Relaxed structures: P63/mmc Os(0001) on P6/mmm HfB2(0001)

4 cells of Os(0001) on 3 of HfB2(0001), with [2-1-10] along [1-100]; the film is strained by −0.6% and −0.6% in the plane and +0.4% along its normal. The learned potential PET-MAD placed the film on the substrate, for up to three pairs of terminations. DFT then relaxed up to 6 Å on each side of the interface, with the rest of the substrate held and the rest of the film rigid, and the same atoms of each slab alone.

The interface (B24Hf12Os24), relaxed in r2SCAN+rVV10:
60
Lattice="0 5.4261 0 -4.6992 -2.7131 0 0 0 38.4" pbc="T T F"
B -4.696 -0.907 6.626
B -4.698 0.901 6.625
B -1.565 0.901 6.625
B -3.129 1.806 6.626
B -3.131 3.614 6.625
B -1.563 4.519 6.626
Hf -3.133 -0.002 8.23
Hf -1.567 2.711 8.23
Hf -0.001 5.424 8.23
B -4.699 0.902 9.977
B -1.566 0.903 9.977
B -3.133 1.806 9.977
B 0 1.807 9.977
B -3.132 3.616 9.977
B -1.566 4.52 9.977
Hf -3.133 0 11.698
Hf 0 0 11.698
Hf -1.566 2.713 11.698
B -3.133 -1.809 13.436
B -1.566 -0.904 13.436
B -1.566 0.904 13.436
B -3.133 1.809 13.436
B 0 1.809 13.436
B 0 3.617 13.436
Hf -3.136 0.003 15.168
Hf 0 0.003 15.166
Hf -1.567 2.713 15.166
B -3.138 -1.806 16.909
B -1.569 -0.9 16.894
B -4.698 0.907 16.911
B -1.57 0.912 16.91
B -3.136 1.813 16.917
B -0.003 1.814 16.921
Hf -3.095 -0.013 18.621
Hf -0.039 -0.016 18.62
Hf -1.575 2.762 18.621
Os -3.792 -2.187 21.055
Os -4.021 0.505 21.052
Os -1.516 1.685 21.057
Os -1.55 4.528 21.05
Os -4.673 -0.898 23.198
Os -2.35 0.455 23.201
Os -4.669 1.839 23.204
Os -2.308 3.155 23.203
Os -3.9 0.454 25.337
Os -1.548 1.803 25.335
Os -3.892 3.168 25.335
Os -1.548 4.522 25.325
Os -4.67 -0.886 27.524
Os -2.32 0.471 27.524
Os -4.67 1.828 27.524
Os -2.32 3.184 27.524
Os -3.885 0.469 29.71
Os -1.536 1.825 29.71
Os -3.885 3.182 29.71
Os -1.536 4.539 29.71
Os -4.668 -0.887 31.804
Os -2.319 0.469 31.804
Os -4.668 1.826 31.804
Os -2.319 3.183 31.804

The strained slab of P63/mmc Os(0001) alone (Os24), relaxed in r2SCAN+rVV10:
24
Lattice="0 5.4261 0 -4.6992 -2.7131 0 0 0 24" pbc="T T F"
Os -3.926 -2.232 6.664
Os -1.577 -0.876 6.664
Os -3.926 0.48 6.664
Os -1.577 1.837 6.664
Os -2.358 0.484 8.74
Os -0.008 1.841 8.74
Os -2.358 3.197 8.74
Os -0.008 4.554 8.74
Os -3.928 -2.236 10.891
Os -1.578 -0.879 10.891
Os -3.928 0.478 10.891
Os -1.578 1.834 10.891
Os -2.352 0.495 13.08
Os -0.002 1.851 13.08
Os -2.352 3.208 13.08
Os -0.002 4.564 13.08
Os -3.916 -2.22 15.266
Os -1.567 -0.864 15.266
Os -3.916 0.493 15.266
Os -1.567 1.849 15.266
Os -2.35 0.493 17.36
Os 0 1.85 17.36
Os -2.35 3.206 17.36
Os 0 4.563 17.36

The interface (B24Hf12Os24), relaxed in r2SCAN+rVV10:
60
Lattice="0 5.4261 0 -4.6992 -2.7131 0 0 0 38.4" pbc="T T F"
Hf -3.135 0.001 6.795
Hf -0.002 0.001 6.795
Hf -1.568 2.714 6.795
B -3.135 -1.81 8.51
B -1.569 -0.906 8.51
B -1.569 0.903 8.51
B -3.135 1.807 8.51
B -0.002 1.807 8.51
B -0.003 3.616 8.51
Hf -3.134 0 10.217
Hf -0.002 0 10.217
Hf -1.568 2.713 10.217
B -3.133 -1.809 11.95
B -1.566 -0.904 11.95
B -1.566 0.904 11.95
B -3.133 1.809 11.95
B 0 1.809 11.95
B 0 3.617 11.95
Hf -3.133 0 13.688
Hf 0 0 13.688
Hf -1.566 2.713 13.688
B -3.133 -1.807 15.416
B -4.698 -0.904 15.416
B -1.568 -0.903 15.413
B -4.697 0.903 15.413
B -1.568 0.903 15.415
B -3.134 1.807 15.415
Hf -1.566 2.713 17.129
Hf 0 5.425 17.139
Hf -3.133 -0.001 17.161
B -1.558 0.91 18.854
B -3.132 1.819 18.854
B -0.01 1.805 18.854
B -3.131 3.607 18.854
B -0.011 3.62 18.854
B -1.558 4.514 18.854
Os -3.127 0.008 20.406
Os -0.797 1.382 20.947
Os -3.103 2.713 20.947
Os -0.794 4.05 20.948
Os -3.902 -1.334 23.025
Os -1.589 0.008 23.021
Os -3.897 1.341 23.021
Os -1.561 2.721 23.025
Os -3.136 -0.006 25.154
Os -0.785 1.347 25.165
Os -3.139 2.706 25.165
Os -0.783 4.069 25.166
Os -3.909 -1.345 27.341
Os -1.559 0.011 27.341
Os -3.909 1.368 27.341
Os -1.559 2.724 27.341
Os -3.124 0.009 29.527
Os -0.774 1.366 29.527
Os -3.124 2.722 29.527
Os -0.774 4.079 29.527
Os -3.907 -1.347 31.621
Os -1.558 0.01 31.621
Os -3.907 1.366 31.621
Os -1.558 2.723 31.621
